Relaxed crystal structures

Ni12Cu8Al3B6 (Fm-3m), relaxed in r2SCAN:
{"group": "Fm-3m", "cell": {"a": 10.521}, "sites": [["Al", "8c", 0.25, 0.25, 0.25], ["Al", "4a", 0, 0, 0], ["Cu", "32f", 0.3832, 0.3832, 0.3832], ["Ni", "48h", 0, 0.1714, 0.1714], ["B", "24e", 0.2534, 0, 0]]}

Sc2Ni20ZnB6 (Fm-3m), relaxed in r2SCAN:
{"group": "Fm-3m", "cell": {"a": 10.489}, "sites": [["Sc", "8c", 0.25, 0.25, 0.25], ["Zn", "4a", 0, 0, 0], ["Ni", "32f", 0.3855, 0.3855, 0.3855], ["Ni", "48h", 0, 0.1696, 0.1696], ["B", "24e", 0.2714, 0, 0]]}

Mg2Ni20GeB6 (Fm-3m), relaxed in r2SCAN:
{"group": "Fm-3m", "cell": {"a": 10.453}, "sites": [["Mg", "8c", 0.25, 0.25, 0.25], ["Ge", "4a", 0, 0, 0], ["Ni", "32f", 0.3848, 0.3848, 0.3848], ["Ni", "48h", 0, 0.1686, 0.1686], ["B", "24e", 0.2768, 0, 0]]}

LiNi20Si2B6 (Fm-3m), relaxed in r2SCAN:
{"group": "Fm-3m", "cell": {"a": 10.313}, "sites": [["Si", "8c", 0.25, 0.25, 0.25], ["Li", "4a", 0, 0, 0], ["Ni", "32f", 0.3792, 0.3792, 0.3792], ["Ni", "48h", 0, 0.1686, 0.1686], ["B", "24e", 0.2718, 0, 0]]}
